Relaxed surfaces of VLiO3 (Pnma)

Miller indices refer to the conventional cell with roughly a = 5.8 Å, b = 8.6 Å, c = 4.6 Å. A slab's termination, or an adsorbate's site, needn't be the most stable one. Unless it was free, the lattice is the bulk crystal's, which may come from another functional.

A (011) slab (24 Li, 72 O and 24 V atoms), relaxed in r2SCAN with the first 44 atoms held:
120
Lattice="9.8152 0 0 0 11.6835 0 0 0 26.8347" pbc="T T F"
Li 1.611 0 11.372
Li 6.519 2.921 11.372
Li 1.611 5.842 11.372
Li 6.519 8.763 11.372
O 5.422 1.075 11.682
O 0.514 1.846 11.682
O 5.422 6.917 11.682
O 0.514 7.688 11.682
O 5.073 3.996 12.332
O 0.166 4.767 12.332
O 5.073 9.838 12.332
O 0.166 10.609 12.332
V 3.446 4.042 12.523
V 8.354 4.72 12.523
V 3.446 9.884 12.523
V 8.354 10.562 12.523
O 7.976 3.117 13.227
O 3.068 5.646 13.227
O 7.976 8.959 13.227
O 3.068 11.488 13.227
Li 5.42 0 13.417
Li 0.512 2.921 13.417
Li 5.42 5.842 13.417
Li 0.512 8.763 13.417
O 7.772 0.196 13.607
O 2.864 2.725 13.607
O 7.772 6.038 13.607
O 2.864 8.567 13.607
V 2.486 1.121 14.312
V 7.393 1.8 14.312
V 2.486 6.963 14.312
V 7.393 7.641 14.312
O 0.859 1.075 14.503
O 5.766 1.846 14.503
O 0.859 6.917 14.503
O 5.766 7.688 14.503
O 0.51 3.996 15.153
O 5.417 4.767 15.153
O 0.51 9.838 15.153
O 5.417 10.609 15.153
Li 9.228 0 15.463
Li 4.321 2.921 15.463
Li 9.228 5.842 15.463
Li 4.321 8.763 15.463
O 5.688 3.85 6.983
O 5.688 9.692 6.983
O 0.953 5.068 7.178
O 0.953 10.91 7.178
O 8.272 4.824 8.112
Li 2.497 5.792 8.149
O 8.272 10.666 8.112
Li 2.497 11.634 8.149
O 3.418 4.152 8.283
O 3.418 9.993 8.283
V 5.076 4.098 8.415
V 0.035 4.666 8.449
V 5.076 9.94 8.415
V 0.035 10.508 8.449
O 0.542 3.032 9.141
O 5.582 5.721 9.131
O 0.542 8.874 9.141
O 5.582 11.563 9.131
Li 2.497 2.992 9.501
Li 7.449 5.816 9.503
Li 2.497 8.833 9.501
Li 7.449 11.658 9.503
O 0.5 0.134 9.643
O 5.464 2.727 9.57
O 0.5 5.976 9.643
O 5.464 8.569 9.57
O 3.197 1.124 9.927
O 3.197 6.966 9.927
V 4.867 1.167 10.122
V 4.867 7.009 10.122
O 8.045 1.716 10.246
V 9.688 1.727 10.174
O 8.045 7.558 10.246
V 9.688 7.569 10.174
O 2.698 4.038 11.071
O 7.628 4.703 11.058
O 2.698 9.88 11.071
O 7.628 10.545 11.058
O 3.234 1.117 15.764
O 8.119 1.783 15.777
O 3.234 6.959 15.764
O 8.119 7.624 15.777
O 7.702 4.637 16.589
O 7.702 10.479 16.589
V 1.065 4.088 16.713
V 6.059 4.648 16.661
V 1.065 9.93 16.713
V 6.059 10.49 16.661
O 2.735 4.045 16.908
O 2.735 9.887 16.908
O 5.432 3.055 17.191
O 5.432 8.896 17.191
Li 3.435 0.071 17.334
Li 8.298 2.896 17.332
O 0.468 5.648 17.264
Li 3.435 5.913 17.334
Li 8.298 8.737 17.332
O 0.468 11.489 17.264
O 5.39 0.112 17.693
O 0.35 2.8 17.704
O 5.39 5.953 17.693
O 0.35 8.642 17.704
V 0.855 1.177 18.419
V 5.897 1.745 18.385
V 0.855 7.019 18.419
V 5.897 7.587 18.385
O 2.514 1.231 18.552
O 2.514 7.072 18.552
O 7.475 1.903 18.722
Li 3.435 2.871 18.686
O 7.475 7.745 18.722
Li 3.435 8.713 18.686
O 4.979 2.148 19.657
O 4.979 7.989 19.657
O 0.244 0.929 19.852
O 0.244 6.771 19.852

A (201) slab (20 Li, 60 O and 20 V atoms), relaxed in r2SCAN with the first 34 atoms held:
100
Lattice="8.6468 0 0 0 10.9732 0 0 0 26.9228" pbc="T T F"
O 2.162 1.316 11.326
V 6.485 3.097 11.354
O 0.819 4.654 11.477
O 3.504 4.654 11.477
O 2.162 7.167 11.556
V 2.162 5.424 12.016
Li 0 7.863 12.225
Li 4.323 7.863 12.225
V 6.485 10.302 12.434
O 6.485 8.559 12.894
O 5.142 0.099 12.973
O 7.828 0.099 12.973
V 2.162 1.656 13.097
O 6.485 3.438 13.124
O 5.142 6.21 13.366
O 7.828 6.21 13.366
Li 0 4.342 13.461
Li 4.323 4.342 13.461
O 0.819 2.475 13.557
O 3.504 2.475 13.557
O 2.162 5.247 13.799
V 6.485 7.029 13.826
O 0.819 8.586 13.949
O 3.504 8.586 13.949
O 2.162 0.126 14.028
V 2.162 9.356 14.488
Li 0 0.822 14.698
Li 4.323 0.822 14.698
V 6.485 3.261 14.907
O 6.485 1.518 15.367
O 5.142 4.031 15.446
O 7.828 4.031 15.446
V 2.162 5.588 15.569
O 6.485 7.369 15.596
O 2.345 4.339 6.407
O 4.502 3.067 7.62
V 3.057 4.148 7.805
O 6.045 0.63 8.037
Li 4.905 7.124 8.025
O 7.66 9.351 8.278
O 3.574 5.647 8.369
O 6.632 6.357 8.383
O 5.042 9.047 8.383
Li 3.298 9.81 8.437
O 7.051 3.059 8.489
V 5.682 2.237 8.578
Li 0.157 7.959 8.744
V 6.313 10.019 8.839
O 3.309 0.699 8.917
O 1.936 3.27 8.987
O 1.975 8.548 8.974
O 0.638 0.817 9.162
V 2.025 1.551 9.536
Li 0.067 3.72 9.786
V 6.718 6.392 10.024
Li 3.95 5.907 10.132
O 5.247 2.248 10.372
O 8.106 7.225 10.438
O 5.285 7.07 10.601
V 2.094 8.753 10.644
O 6.462 10.402 10.631
O 6.738 4.628 10.669
Li 8.631 0.294 11
O 3.523 9.539 10.999
Li 4.144 0.344 11.095
O 7.858 2.297 11.092
O 0.774 9.562 11.239
O 5.098 10.096 15.684
O 3.534 6.388 15.831
Li 8.468 8.34 15.828
Li 4.307 8.391 15.923
O 7.846 10.119 15.924
O 0.962 1.615 16.322
O 2.414 4.057 16.253
O 2.139 9.256 16.292
V 6.417 10.905 16.279
O 3.782 1.459 16.484
O 0.924 6.437 16.551
Li 8.274 2.777 16.791
V 2.395 2.293 16.899
Li 4.39 4.965 17.137
V 6.348 7.134 17.387
O 4.961 7.868 17.76
O 6.298 0.137 17.949
O 6.259 5.415 17.936
O 7.633 7.986 18.006
V 1.989 9.639 18.084
Li 4.48 0.726 18.178
V 1.358 6.448 18.345
O 2.728 5.626 18.433
O 2.309 2.327 18.54
Li 7.621 9.848 18.486
O 0.718 10.61 18.54
O 7.897 3.038 18.554
O 3.336 10.307 18.645
Li 0.582 1.56 18.898
O 1.722 8.055 18.886
V 7.381 4.536 19.118
O 0.179 5.618 19.303
O 6.668 4.345 20.516

A (120) slab (12 Li, 36 O and 12 V atoms), relaxed in r2SCAN with the first 22 atoms held:
60
Lattice="4.6445 0 0 0 14.5352 0 0 0 24.5821" pbc="T T F"
V 4.498 11.355 10.352
V 2.176 4.632 10.755
O 1.53 14.464 10.983
O 3.699 12.644 11.306
Li 2.322 1.9 11.422
O 3.852 7.816 11.441
Li 2.322 9.167 11.422
O 0.793 10.519 11.403
O 0.946 5.691 11.539
O 3.115 3.871 11.862
V 2.468 13.702 12.089
V 0.146 6.98 12.493
O 0.793 2.277 12.72
O 3.268 0.456 13.043
O 1.53 12.866 13.141
Li 0 4.248 13.16
O 3.115 10.164 13.179
Li 0 11.515 13.16
O 1.377 8.039 13.276
O 3.852 6.218 13.6
V 4.498 1.515 13.827
V 2.176 9.328 14.23
O 1.675 4.512 7.293
O 1.749 9.848 7.309
Li 0.981 11.457 7.512
O 4.114 14.445 7.647
O 1.81 1.625 7.653
O 4.134 2.918 7.666
Li 2.777 6.044 7.876
O 3.491 7.767 7.996
V 1.129 3.2 8.063
V 3.473 1.278 8.217
V 2.491 9.018 8.542
O 0.735 12.173 9.188
Li 4.452 7.342 9.635
O 1.415 8.316 9.613
O 3.386 10.225 9.625
O 3.13 5.481 9.724
Li 0.197 14.029 9.676
O 1.346 3.345 9.806
O 3.645 1.209 9.85
O 1.323 4.939 14.732
O 3.668 2.803 14.776
O 0.808 0.666 14.858
Li 2.519 6.653 14.906
Li 2.13 13.341 14.947
O 1.063 10.457 14.957
O 3.737 12.367 14.97
O 3.057 8.51 15.394
V 0.169 11.664 16.04
V 1.15 4.869 16.365
V 3.451 2.947 16.519
O 1.168 12.915 16.586
Li 0.455 0.103 16.706
O 1.811 3.229 16.917
O 4.132 4.522 16.929
O 1.792 6.237 16.935
Li 3.304 9.225 17.07
O 3.997 1.635 17.289
O 4.071 10.834 17.273

A (121) slab (16 Li, 48 O and 16 V atoms), relaxed in r2SCAN with the first 34 atoms held:
80
Lattice="7.4631 0 0 -1.6823 11.2975 0 0 0 24.7705" pbc="T T F"
O -0.111 6.044 10.167
O 4.138 2.069 10.263
V 2.341 1.977 10.372
V 5.89 1.829 10.547
O 6.511 3.311 10.871
Li 0.841 4.278 10.994
Li 4.573 4.278 10.994
Li 0 9.927 10.994
Li 3.732 9.927 10.994
O 2.635 5.245 11.117
V 3.255 6.727 11.441
V -0.658 6.58 11.616
O 5.008 6.488 11.725
O 1.793 2.513 11.821
O 6.156 0.682 11.912
O -0.111 8.099 11.895
O 1.938 10.214 11.926
O 2.635 7.3 12.845
O 4.462 3.704 12.95
O 0.099 5.535 12.858
O 4.683 9.415 12.875
O -0.435 11.027 13.045
V 5.231 10.934 13.155
V 1.318 10.787 13.33
O 3.62 0.972 13.654
Li 1.682 1.938 13.777
Li 5.414 1.938 13.777
Li 0.841 7.587 13.777
Li 4.573 7.587 13.777
O -0.256 2.905 13.899
V 0.365 4.387 14.223
V 3.914 4.24 14.398
O 2.117 4.148 14.508
O 6.366 0.173 14.603
O 5.524 1.998 6.512
O 0.679 2.858 6.696
O 3.122 4.305 7.183
Li 4.62 0.473 7.374
Li 3.818 6.387 7.389
V 6.573 2.68 7.527
O 2.252 7.499 7.548
O -1.282 10.137 7.491
O 2.978 1.52 7.59
V 2.213 3.013 7.564
O 6.048 4.161 8.012
O 5.381 7.433 8.096
Li 0.287 11.14 8.136
O 2.511 10.117 8.31
Li 6.567 5.975 8.392
V 6.035 8.948 8.624
V 2.028 8.579 8.748
O 6.506 1.459 8.998
O 0.328 8.761 9.169
O 1.627 3.194 9.278
O 5.336 9.579 10.011
O 1.808 0.446 10.084
O 2.921 7.977 10.219
O 1.651 9.538 14.552
O 4.447 5.771 14.686
O -0.764 7.936 14.76
O 4.628 3.022 15.493
O 4.245 8.753 15.602
O -0.251 4.758 15.772
V 2.545 8.935 16.022
V 6.001 8.566 16.147
Li 7.151 0.241 16.379
O 2.061 7.397 16.46
Li 4.286 6.375 16.635
O -0.809 10.081 16.674
O 0.207 2.055 16.759
V 4.042 3.203 17.206
V -0.318 3.536 17.244
O 3.277 4.697 17.181
O 2.32 10.015 17.222
O 5.855 7.377 17.279
Li 1.635 5.744 17.396
Li 0.755 11.128 17.381
O 3.133 1.911 17.588
O 5.576 3.359 18.075
O 0.731 4.218 18.259

A (100) slab (8 Li, 24 O and 8 V atoms), relaxed in r2SCAN:
40
Lattice="4.6445 0 0 0 8.6468 0 0 0 26.2435" pbc="T T F"
O 3.887 6.288 7.388
O 0.78 2.693 7.586
Li 4.235 4.39 7.602
O 1.786 7.57 8.388
V 3.387 7.345 8.532
O 4.109 0.393 8.736
V 0.019 2.12 8.899
O 3.531 3.312 9.153
Li 1.196 8.609 9.881
O 3.436 6.349 10.073
O 1.199 1.913 10.275
Li 2.514 4.444 10.411
O 0.836 4.988 11.298
V 4.538 6.332 11.451
O 0.804 7.701 11.452
V 2.125 1.975 11.846
O 3.134 0.71 11.939
O 3.022 3.348 11.974
O 3.704 6.196 13.016
Li 4.591 4.221 13.114
Li 0.053 8.544 13.13
O 0.941 1.873 13.228
O 1.51 5.033 14.304
O 1.623 7.672 14.27
V 2.519 6.299 14.397
V 0.106 2.008 14.793
O 3.84 3.378 14.792
O 3.808 0.664 14.946
Li 2.13 0.121 15.833
O 3.446 6.236 15.968
O 1.208 2.026 16.171
Li 3.448 4.285 16.363
O 1.113 7.636 17.09
V 4.625 6.443 17.344
O 0.536 4.717 17.508
V 1.258 3.022 17.711
O 2.859 3.246 17.855
Li 0.41 0.067 18.641
O 3.865 7.017 18.657
O 0.758 1.965 18.856

A (010) slab (8 Li, 24 O and 8 V atoms), relaxed in r2SCAN:
40
Lattice="4.6445 0 0 0 5.8418 0 0 0 31.8535" pbc="T T F"
Li 4.413 0.02 7.657
O 2.967 4.801 7.977
O 4.047 1.846 8.069
O 0.92 0.144 9.439
V 2.18 4.695 9.414
V 0.209 1.802 9.489
O 1.406 3.111 9.651
O 3.207 4.807 10.68
O 3.819 1.82 10.763
Li 2.299 2.899 11.551
Li 0.002 5.834 11.618
O 1.529 1.085 12.406
O 0.819 4.001 12.441
V 2.472 1.12 13.748
O 3.695 5.637 13.731
O 3.284 2.716 13.778
V 4.508 4.041 13.77
O 1.536 1.07 15.092
O 0.791 4.006 15.122
Li 2.345 2.925 15.9
Li 0.023 5.838 15.954
O 3.113 4.757 16.731
O 3.858 1.851 16.762
O 0.961 0.205 18.075
V 0.15 1.801 18.105
O 1.373 3.125 18.123
V 2.185 4.722 18.083
O 3.851 1.836 19.448
O 3.141 4.762 19.413
Li 2.325 2.929 20.236
Li 4.621 0.022 20.302
O 1.497 1.101 21.09
O 0.884 3.956 21.173
O 3.728 5.652 22.202
V 2.531 1.118 22.365
O 3.242 2.777 22.415
V 4.502 4.068 22.439
O 1.724 1.075 23.784
O 0.644 3.962 23.876
Li 2.09 2.901 24.197
